Relaxed structures from a DFT study of these cases:
- a 2-atom Mo cluster on monolayer WSe2
- a single Mo adatom on monolayer WSe2
- a 3-atom Mo cluster on monolayer WSe2
- a 4-atom Mo cluster on monolayer WSe2
- a 5-atom Mo cluster on monolayer WSe2
- a 6-atom Mo cluster on monolayer WSe2

They can include metastable forms and reference structures, such as a clean host or a free molecule. Learned potentials proposed many of the starting structures, and made any amorphous part.

A slab (Mo5Se32W16, net moment 2 μB), relaxed in r2SCAN+rVV10:
53
Lattice="13.1976 0 0 6.5988 11.4295 0 0 0 21.8" pbc="T T F"
Se 1.656 0.949 1.995
Se 4.947 0.961 1.986
Se 8.251 0.954 1.988
Se 11.551 0.951 2.001
Se 3.299 3.812 1.993
Se 6.594 3.813 1.993
Se 9.898 3.808 1.989
Se 13.195 3.806 1.985
Se 4.947 6.666 1.993
Se 8.24 6.665 1.986
Se 11.53 6.677 2.01
Se 14.841 6.671 2.001
Se 6.606 9.52 1.996
Se 9.915 9.515 2.031
Se 13.181 9.535 2.01
Se 16.498 9.528 1.986
W 13.182 5.709 3.65
W 3.32 0.025 3.663
W 6.591 0.029 3.66
W 1.65 2.859 3.655
W 4.948 2.857 3.662
W 8.246 2.859 3.653
W 11.55 2.862 3.66
W 3.307 5.71 3.66
W 6.598 5.716 3.663
W 9.87 5.708 3.661
W 8.237 8.542 3.663
W 4.948 8.571 3.656
W 11.573 8.558 3.669
W 14.844 8.588 3.65
W 6.606 11.425 3.662
W 16.494 11.426 3.66
Se 1.652 0.96 5.325
Se 4.953 0.965 5.344
Se 8.252 0.966 5.326
Se 11.55 0.951 5.32
Se 3.298 3.811 5.326
Se 6.598 3.811 5.324
Se 9.888 3.8 5.326
Se 13.203 3.808 5.324
Se 4.947 6.668 5.326
Se 8.24 6.658 5.345
Se 14.823 6.68 5.326
Se 6.593 9.519 5.325
Se 9.863 9.546 5.341
Se 16.5 9.52 5.324
Se 11.536 6.526 5.408
Se 13.313 9.606 5.406
Mo 11.62 8.53 6.904
Mo 13.986 7.155 7.801
Mo 11.91 6.293 8.173
Mo 13.71 9.385 8.164
Mo 11.909 8.361 9.261

A slab (Mo5Se32W16), relaxed in PBEsol:
53
Lattice="13.0828 0 0 6.5414 11.33 0 0 0 21.6103" pbc="T T F"
Se 4.896 0.952 1.945
Se 8.179 6.617 1.943
Se 6.549 9.44 1.943
Se 13.085 9.43 1.945
Se 1.634 0.945 1.962
Se 8.178 0.945 1.967
Se 11.452 0.945 1.961
Se 3.265 3.776 1.97
Se 6.541 3.779 1.955
Se 9.815 3.78 1.961
Se 13.073 3.771 1.973
Se 4.906 6.609 1.957
Se 11.447 6.608 1.962
Se 14.715 6.605 1.97
Se 9.819 9.446 1.952
Se 16.355 9.44 1.955
W 3.275 0.002 3.63
W 4.908 2.824 3.632
W 11.436 2.826 3.643
W 14.712 2.828 3.642
W 8.176 2.854 3.631
W 3.275 5.668 3.639
W 6.556 5.677 3.619
W 9.796 5.679 3.626
W 13.076 5.662 3.642
W 4.924 8.504 3.619
W 8.183 8.501 3.622
W 11.451 8.5 3.63
W 14.712 8.503 3.632
W 6.546 11.309 3.626
W 13.054 11.314 3.613
W 16.372 11.319 3.631
Se 1.636 0.933 5.306
Se 4.911 0.941 5.315
Se 8.161 0.935 5.271
Se 11.45 0.922 5.332
Se 3.272 3.775 5.31
Se 6.547 3.78 5.319
Se 9.794 3.79 5.332
Se 13.078 3.774 5.317
Se 4.918 6.616 5.301
Se 8.176 6.622 5.311
Se 11.438 6.615 5.306
Se 14.718 6.611 5.31
Se 6.553 9.434 5.311
Se 9.813 9.442 5.303
Se 13.083 9.447 5.315
Se 16.36 9.445 5.319
Mo 8.277 1.001 7.8
Mo 7.028 3.298 7.809
Mo 16.181 10.102 7.809
Mo 10.618 0.581 7.861
Mo 9.084 3.239 7.862

A slab (Mo5Se32W16), relaxed in rev-vdW-DF2:
53
Lattice="13.2181 0 0 6.609 11.4472 0 0 0 21.8338" pbc="T T F"
Se 1.652 0.955 1.991
Se 4.947 0.961 1.975
Se 8.264 0.955 1.998
Se 11.571 0.953 1.988
Se 3.3 3.816 2
Se 6.607 3.82 1.986
Se 9.916 3.821 1.988
Se 13.211 3.812 2
Se 4.957 6.678 1.988
Se 8.262 6.685 1.973
Se 11.566 6.677 1.991
Se 14.868 6.673 2
Se 6.616 9.536 1.973
Se 9.92 9.543 1.981
Se 13.219 9.528 1.975
Se 16.525 9.536 1.986
W 3.308 0.001 3.668
W 4.958 2.852 3.67
W 8.261 2.886 3.669
W 11.556 2.856 3.674
W 14.865 2.857 3.68
W 3.309 5.726 3.679
W 6.622 5.736 3.659
W 9.899 5.739 3.662
W 13.212 5.721 3.68
W 4.974 8.591 3.659
W 8.268 8.589 3.66
W 11.568 8.588 3.667
W 14.863 8.591 3.67
W 6.615 11.427 3.662
W 13.188 11.43 3.651
W 16.543 11.435 3.669
Se 8.247 0.946 5.312
Se 9.914 9.539 5.35
Se 1.653 0.944 5.353
Se 4.959 0.949 5.36
Se 11.571 0.936 5.372
Se 3.306 3.814 5.358
Se 6.613 3.818 5.366
Se 9.9 3.829 5.372
Se 13.212 3.812 5.363
Se 4.968 6.684 5.351
Se 8.262 6.692 5.357
Se 11.557 6.683 5.353
Se 14.869 6.679 5.358
Se 6.621 9.532 5.357
Se 13.215 9.544 5.36
Se 16.527 9.542 5.366
Mo 8.385 1.025 7.866
Mo 7.115 3.329 7.914
Mo 16.35 10.22 7.913
Mo 10.739 0.581 7.959
Mo 9.179 3.287 7.96

A slab (Mo5Se32W16), relaxed in PBEsol:
53
Lattice="13.0828 0 0 6.5414 11.33 0 0 0 21.6103" pbc="T T F"
Se 13.079 3.768 1.94
Se 14.731 6.601 1.942
Se 16.359 9.449 1.94
Se 1.638 0.944 1.958
Se 4.909 0.942 1.953
Se 8.173 0.942 1.959
Se 11.443 0.947 1.967
Se 3.278 3.773 1.953
Se 6.543 3.776 1.963
Se 9.812 3.781 1.959
Se 4.913 6.605 1.953
Se 8.18 6.608 1.953
Se 11.442 6.625 1.969
Se 6.543 9.439 1.958
Se 9.803 9.447 1.963
Se 13.066 9.438 1.968
W 0.001 -0.001 3.632
W 3.276 0.011 3.635
W 6.535 0.008 3.639
W 4.906 2.827 3.634
W 8.178 2.832 3.632
W 11.448 2.844 3.635
W 14.718 2.841 3.622
W 3.283 5.658 3.625
W 6.546 5.668 3.634
W 9.802 5.666 3.64
W 13.097 5.662 3.608
W 8.17 8.487 3.636
W 11.423 8.511 3.619
W 14.728 8.486 3.607
W 17.982 8.493 3.623
W 16.344 11.323 3.634
Se 4.908 0.946 5.323
Se 8.175 0.948 5.312
Se 11.445 0.945 5.3
Se 1.63 0.96 5.301
Se 3.273 3.775 5.303
Se 6.541 3.777 5.303
Se 9.808 3.776 5.312
Se 13.091 3.786 5.301
Se 4.908 6.608 5.303
Se 8.177 6.606 5.323
Se 14.698 6.621 5.31
Se 6.525 9.439 5.301
Se 16.349 9.43 5.301
Se 9.735 9.486 5.33
Se 13.181 9.464 5.348
Se 11.478 6.513 5.35
Mo 11.457 8.494 6.871
Mo 13.834 7.127 7.748
Mo 11.76 6.298 8.144
Mo 13.514 9.34 8.13
Mo 11.823 8.292 9.268

A slab (Mo5Se32W16), relaxed in rev-vdW-DF2:
53
Lattice="13.2181 0 0 6.609 11.4472 0 0 0 21.8338" pbc="T T F"
Se 1.654 0.954 1.988
Se 4.958 0.954 1.982
Se 8.259 0.953 1.987
Se 11.562 0.956 1.997
Se 3.312 3.812 1.984
Se 6.61 3.815 1.994
Se 9.913 3.818 1.987
Se 13.216 3.807 1.97
Se 4.964 6.673 1.984
Se 8.262 6.676 1.983
Se 11.562 6.689 1.996
Se 14.884 6.669 1.973
Se 6.61 9.538 1.988
Se 9.9 9.547 1.99
Se 13.206 9.536 1.996
Se 16.529 9.546 1.97
W 13.234 5.72 3.647
W 11.539 8.601 3.648
W 14.882 8.573 3.646
W 0.002 -0.001 3.671
W 3.31 0.011 3.673
W 6.604 0.011 3.673
W 4.956 2.856 3.674
W 8.263 2.861 3.67
W 11.567 2.873 3.672
W 14.871 2.869 3.662
W 3.317 5.716 3.665
W 6.613 5.726 3.674
W 9.902 5.723 3.674
W 8.255 8.575 3.673
W 18.169 8.581 3.662
W 16.513 11.441 3.672
Se 1.648 0.968 5.349
Se 11.563 0.955 5.347
Se 13.226 3.823 5.347
Se 6.594 9.536 5.349
Se 16.52 9.529 5.347
Se 4.96 0.954 5.368
Se 8.26 0.958 5.358
Se 3.305 3.815 5.352
Se 6.609 3.815 5.352
Se 9.909 3.815 5.358
Se 11.592 6.591 5.387
Se 4.958 6.677 5.352
Se 8.262 6.674 5.369
Se 14.851 6.689 5.359
Se 9.843 9.58 5.375
Se 13.307 9.56 5.386
Mo 11.576 8.581 6.955
Mo 13.972 7.201 7.844
Mo 11.882 6.369 8.227
Mo 13.648 9.429 8.217
Mo 11.933 8.383 9.359

A slab (Mo6Se32W16), relaxed in r2SCAN+rVV10:
54
Lattice="13.1976 0 0 6.5988 11.4295 0 0 0 21.8" pbc="T T F"
Se 8.272 6.696 1.938
Se 4.955 0.93 1.984
Se 8.254 0.933 1.982
Se 1.649 0.953 1.995
Se 11.553 0.96 1.998
Se 3.269 3.815 1.977
Se 6.586 3.813 1.992
Se 9.896 3.816 2.021
Se 13.185 3.81 2.014
Se 4.955 6.663 2.012
Se 11.552 6.665 2.013
Se 14.844 6.666 2.013
Se 6.595 9.535 1.993
Se 9.9 9.529 2
Se 13.201 9.514 2.011
Se 16.503 9.515 2.004
W 4.895 2.838 3.626
W 8.242 2.821 3.649
W 6.671 5.762 3.634
W 8.24 8.57 3.648
W 0.003 0.007 3.665
W 3.297 0.007 3.658
W 11.551 2.845 3.681
W 14.842 2.854 3.666
W 3.287 5.696 3.668
W 13.202 5.71 3.684
W 9.863 5.751 3.659
W 4.963 8.581 3.667
W 11.544 8.573 3.674
W 14.855 8.569 3.681
W 13.209 11.427 3.668
W 16.513 11.426 3.657
Se 6.554 3.812 5.23
Se 8.258 0.932 5.328
Se 11.553 0.946 5.346
Se 1.65 0.952 5.336
Se 3.292 3.798 5.335
Se 13.199 3.802 5.345
Se 4.984 6.652 5.341
Se 11.536 6.666 5.337
Se 6.607 9.533 5.335
Se 9.886 9.53 5.328
Se 13.197 9.521 5.343
Se 16.511 9.524 5.34
Se 4.964 0.968 5.353
Se 9.868 3.814 5.366
Se 8.257 6.698 5.359
Se 14.858 6.665 5.351
Mo 6.473 3.813 7.745
Mo 8.859 3.825 7.776
Mo 5.821 1.513 7.887
Mo 7.951 1.516 7.89
Mo 5.761 6.117 7.879
Mo 7.884 6.148 7.911

A slab (Mo6Se32W16), relaxed in r2SCAN+rVV10:
54
Lattice="13.1976 0 0 6.5988 11.4295 0 0 0 21.8" pbc="T T F"
Se 1.645 0.925 1.987
Se 4.952 0.914 1.969
Se 8.253 0.952 1.999
Se 11.541 0.954 1.995
Se 3.295 3.817 1.992
Se 6.632 3.829 1.97
Se 9.903 3.81 2.002
Se 13.174 3.819 1.985
Se 4.964 6.681 1.997
Se 8.25 6.671 2.02
Se 11.546 6.67 2.014
Se 14.838 6.682 1.996
Se 6.596 9.521 2.006
Se 9.897 9.522 2.019
Se 13.202 9.52 2.003
Se 16.494 9.534 1.987
W 5.012 2.823 3.595
W 14.794 2.829 3.621
W 16.498 5.766 3.641
W 3.304 0.014 3.674
W 13.182 0.005 3.661
W 11.543 2.848 3.67
W 8.252 2.86 3.661
W 6.591 5.703 3.676
W 9.901 5.706 3.677
W 13.203 5.709 3.669
W 8.243 8.575 3.681
W 11.557 8.575 3.678
W 14.865 8.589 3.666
W 18.121 8.586 3.66
W 13.201 11.427 3.66
W 16.499 11.426 3.669
Se 3.326 3.773 5.18
Se 11.543 0.949 5.339
Se 4.956 0.956 5.346
Se 8.249 0.953 5.327
Se 6.594 3.804 5.349
Se 9.895 3.799 5.34
Se 8.251 6.663 5.338
Se 11.549 6.666 5.338
Se 6.58 9.531 5.332
Se 9.902 9.528 5.337
Se 13.21 9.533 5.337
Se 16.496 9.53 5.349
Se 1.64 0.928 5.368
Se 13.182 3.82 5.361
Se 4.976 6.686 5.388
Se 14.82 6.682 5.377
Mo 3.302 5.435 6.978
Mo 1.928 3.004 7.075
Mo 4.451 3.119 7.316
Mo 14.998 4.77 8.985
Mo 2.937 2.695 9.234
Mo 4.154 4.817 9.159

A slab (Mo6Se32W16, net moment 2 μB), relaxed in r2SCAN+rVV10:
54
Lattice="13.1976 0 0 6.5988 11.4295 0 0 0 21.8" pbc="T T F"
Se 1.646 0.95 2.004
Se 4.92 0.963 1.98
Se 8.252 0.951 1.992
Se 11.569 0.958 1.992
Se 3.298 3.812 2.017
Se 6.577 3.83 1.982
Se 9.923 3.827 1.981
Se 13.201 3.81 2.016
Se 4.951 6.671 2.005
Se 8.248 6.673 1.996
Se 11.548 6.667 1.999
Se 14.85 6.664 2.017
Se 6.606 9.52 1.99
Se 9.893 9.521 1.995
Se 13.195 9.493 1.981
Se 16.503 9.504 1.992
W 8.249 2.925 3.617
W 13.138 11.395 3.615
W 16.547 11.401 3.636
W 1.65 2.848 3.678
W 4.96 2.851 3.671
W 11.539 2.853 3.674
W 3.308 5.72 3.679
W 6.605 5.723 3.665
W 9.894 5.723 3.662
W 13.19 5.719 3.675
W 4.969 8.581 3.664
W 8.246 8.573 3.669
W 11.538 8.571 3.662
W 14.847 8.583 3.674
W 6.601 11.408 3.662
W 9.893 11.421 3.664
Se 8.229 0.96 5.159
Se 1.647 0.936 5.336
Se 3.302 3.808 5.336
Se 13.2 3.811 5.336
Se 4.962 6.678 5.338
Se 8.25 6.671 5.336
Se 11.537 6.673 5.337
Se 14.847 6.665 5.336
Se 6.604 9.522 5.346
Se 9.895 9.522 5.334
Se 4.933 0.953 5.36
Se 11.569 0.967 5.382
Se 6.59 3.822 5.362
Se 9.914 3.823 5.362
Se 13.192 9.506 5.36
Se 16.496 9.501 5.383
Mo 9.597 0.177 7.031
Mo 6.947 0.165 7.118
Mo 8.286 2.471 7.112
Mo 9.501 1.611 9.102
Mo 14.905 10.965 9.102
Mo 7.115 1.608 9.17

A slab (Mo6Se32W16, net moment 2 μB), relaxed in PBEsol:
54
Lattice="13.0828 0 0 6.5414 11.33 0 0 0 21.6103" pbc="T T F"
Se 4.91 0.923 1.944
Se 8.179 0.923 1.946
Se 3.242 3.788 1.935
Se 6.529 3.776 1.944
Se 8.199 6.628 1.923
Se 6.534 9.453 1.95
Se 1.636 0.946 1.957
Se 11.453 0.954 1.957
Se 9.812 3.785 1.971
Se 13.068 3.774 1.978
Se 4.905 6.611 1.958
Se 11.454 6.61 1.968
Se 14.717 6.606 1.979
Se 9.816 9.447 1.957
Se 13.086 9.432 1.972
Se 16.361 9.431 1.963
W 3.269 0.005 3.628
W 13.084 0.007 3.633
W 1.635 2.831 3.635
W 4.856 2.818 3.592
W 8.178 2.807 3.607
W 3.275 5.649 3.639
W 6.575 5.699 3.6
W 9.804 5.686 3.635
W 4.923 8.5 3.635
W 8.167 8.51 3.613
W 11.442 8.497 3.643
W 14.728 8.498 3.648
W 13.088 11.327 3.639
W 16.372 11.324 3.622
W 11.438 2.823 3.65
W 13.078 5.662 3.652
Se 6.503 3.774 5.202
Se 1.635 0.945 5.311
Se 8.187 0.92 5.307
Se 11.452 0.936 5.322
Se 4.923 0.966 5.331
Se 3.272 3.767 5.318
Se 13.082 3.767 5.319
Se 4.942 6.595 5.332
Se 8.181 6.63 5.311
Se 11.44 6.611 5.324
Se 14.727 6.605 5.319
Se 9.798 9.446 5.306
Se 13.082 9.439 5.322
Se 16.369 9.442 5.315
Se 6.55 9.451 5.313
Se 9.774 3.788 5.351
Mo 6.412 3.792 7.718
Mo 8.788 3.843 7.721
Mo 5.774 1.504 7.806
Mo 7.896 1.52 7.793
Mo 5.712 6.074 7.824
Mo 7.831 6.106 7.836

A slab (Mo6Se32W16, net moment 2 μB), relaxed in rev-vdW-DF2:
54
Lattice="13.2181 0 0 6.609 11.4472 0 0 0 21.8338" pbc="T T F"
Se 4.96 0.934 1.974
Se 8.264 0.933 1.977
Se 1.653 0.955 1.986
Se 11.571 0.964 1.985
Se 3.278 3.826 1.964
Se 6.598 3.814 1.977
Se 9.916 3.825 1.993
Se 13.205 3.813 2.008
Se 4.955 6.68 1.986
Se 8.282 6.695 1.956
Se 11.572 6.678 1.999
Se 14.869 6.674 2.009
Se 9.918 9.544 1.985
Se 13.221 9.53 2.003
Se 16.529 9.528 1.99
Se 6.602 9.551 1.98
W 4.903 2.846 3.633
W 8.273 2.839 3.643
W 6.638 5.76 3.64
W 3.302 0.003 3.665
W 13.22 0.008 3.67
W 1.655 2.86 3.672
W 11.553 2.854 3.685
W 3.309 5.708 3.676
W 9.907 5.74 3.673
W 13.213 5.72 3.69
W 4.97 8.588 3.671
W 8.254 8.601 3.651
W 11.559 8.586 3.682
W 14.881 8.586 3.686
W 13.22 11.443 3.679
W 16.543 11.438 3.659
Se 6.575 3.812 5.244
Se 8.274 0.93 5.35
Se 11.57 0.946 5.367
Se 1.652 0.954 5.358
Se 4.971 0.973 5.376
Se 3.303 3.807 5.365
Se 9.879 3.828 5.399
Se 13.216 3.805 5.364
Se 4.988 6.664 5.377
Se 8.266 6.698 5.353
Se 11.559 6.679 5.37
Se 14.879 6.673 5.365
Se 9.901 9.545 5.355
Se 13.218 9.536 5.369
Se 16.538 9.54 5.363
Se 6.616 9.55 5.357
Mo 6.49 3.827 7.797
Mo 8.874 3.894 7.809
Mo 5.854 1.526 7.911
Mo 7.984 1.537 7.882
Mo 5.775 6.119 7.928
Mo 7.903 6.168 7.937

A slab (Mo6Se32W16), relaxed in PBEsol:
54
Lattice="13.0828 0 0 6.5414 11.33 0 0 0 21.6103" pbc="T T F"
Se 1.63 0.919 1.948
Se 4.909 0.902 1.925
Se 6.579 3.796 1.924
Se 13.06 3.784 1.947
Se 8.181 0.943 1.961
Se 11.439 0.945 1.955
Se 3.263 3.783 1.963
Se 9.818 3.774 1.964
Se 4.923 6.625 1.951
Se 8.177 6.612 1.978
Se 11.445 6.611 1.972
Se 14.703 6.625 1.95
Se 6.539 9.442 1.963
Se 9.81 9.44 1.978
Se 13.088 9.438 1.964
Se 16.349 9.449 1.951
W 3.277 0.018 3.641
W 13.065 0.007 3.628
W 4.979 2.792 3.561
W 8.178 2.834 3.631
W 11.446 2.819 3.64
W 14.657 2.8 3.598
W 6.53 5.649 3.642
W 9.815 5.655 3.643
W 13.09 5.66 3.636
W 16.351 5.732 3.604
W 8.169 8.502 3.646
W 11.457 8.5 3.643
W 14.732 8.509 3.638
W 17.968 8.51 3.627
W 13.084 11.329 3.63
W 16.356 11.327 3.639
Se 3.309 3.748 5.127
Se 4.908 0.95 5.331
Se 8.177 0.945 5.305
Se 11.444 0.941 5.32
Se 6.537 3.773 5.333
Se 9.809 3.764 5.315
Se 8.178 6.605 5.309
Se 11.447 6.609 5.312
Se 9.816 9.444 5.309
Se 16.354 9.445 5.323
Se 6.524 9.45 5.308
Se 13.093 9.451 5.314
Se 1.63 0.906 5.356
Se 13.058 3.795 5.353
Se 4.938 6.632 5.361
Se 14.686 6.624 5.357
Mo 3.285 5.385 6.931
Mo 1.894 2.961 6.957
Mo 4.441 3.093 7.228
Mo 14.85 4.665 8.924
Mo 2.9 2.607 9.125
Mo 4.115 4.726 9.102

A slab (Mo6Se32W16), relaxed in rev-vdW-DF2:
54
Lattice="13.2181 0 0 6.609 11.4472 0 0 0 21.8338" pbc="T T F"
Se 1.646 0.927 1.976
Se 4.96 0.912 1.954
Se 8.264 0.954 1.988
Se 11.559 0.957 1.984
Se 3.298 3.823 1.988
Se 6.646 3.835 1.954
Se 9.92 3.814 1.993
Se 13.192 3.824 1.975
Se 4.972 6.694 1.983
Se 8.263 6.68 2.009
Se 11.564 6.682 2.004
Se 14.859 6.693 1.982
Se 6.605 9.537 1.995
Se 9.913 9.537 2.01
Se 13.222 9.535 1.994
Se 16.519 9.546 1.978
W 5.028 2.821 3.597
W 14.81 2.831 3.63
W 16.522 5.785 3.645
W 3.311 0.017 3.678
W 13.201 0.006 3.666
W 8.264 2.864 3.667
W 11.562 2.85 3.679
W 6.599 5.709 3.679
W 9.917 5.714 3.682
W 13.226 5.718 3.674
W 8.254 8.589 3.685
W 11.576 8.588 3.685
W 14.886 8.599 3.674
W 18.152 8.598 3.667
W 13.22 11.446 3.667
W 16.524 11.444 3.673
Se 3.339 3.779 5.186
Se 8.263 0.955 5.349
Se 1.644 0.924 5.394
Se 11.561 0.949 5.364
Se 4.962 0.959 5.371
Se 6.604 3.811 5.373
Se 9.909 3.804 5.363
Se 13.198 3.831 5.392
Se 4.989 6.698 5.408
Se 8.262 6.673 5.357
Se 11.567 6.675 5.36
Se 14.839 6.693 5.402
Se 6.592 9.547 5.356
Se 9.916 9.544 5.358
Se 13.231 9.549 5.361
Se 16.522 9.546 5.371
Mo 3.312 5.442 7.002
Mo 1.922 3.004 7.075
Mo 4.467 3.127 7.336
Mo 15.004 4.763 9.015
Mo 2.92 2.679 9.244
Mo 4.148 4.818 9.19
